Relaxed structures: P63/mmc Zn(0001) on Fm-3m Cu(111)

1 cell of Zn(0001) on 1 of Cu(111), with [2-1-10] along [10-1]; the film is strained by −4.0% and −4.0% in the plane and +8.4% along its normal. The learned potential PET-MAD placed the film on the substrate, for up to three pairs of terminations. DFT then relaxed up to 6 Å on each side of the interface, with the rest of the substrate held and the rest of the film rigid, and the same atoms of each slab alone.

The interface (Cu6Zn5), relaxed in r2SCAN+rVV10:
11
Lattice="2.5239 0 0 -1.262 2.1858 0 0 0 35.84" pbc="T T F"
Cu 1.262 0.724 6.7
Cu 0 1.452 8.728
Cu 0.005 0.002 10.76
Cu 1.266 0.732 12.805
Cu 0.012 1.458 14.859
Cu -1.241 2.185 16.902
Zn 0.032 1.453 19.058
Zn 0.013 0.01 21.462
Zn 0.026 1.464 23.963
Zn 0.027 0.001 26.521
Zn 0.027 1.462 29.081

The strained slab of P63/mmc Zn(0001) alone (Zn5), relaxed in r2SCAN+rVV10:
5
Lattice="2.5239 0 0 -1.262 2.1858 0 0 0 24" pbc="T T F"
Zn 0.029 1.466 6.976
Zn 0.042 0.002 9.493
Zn 0.035 1.463 12.003
Zn 0.036 0.001 14.562
Zn 0.036 1.462 17.121
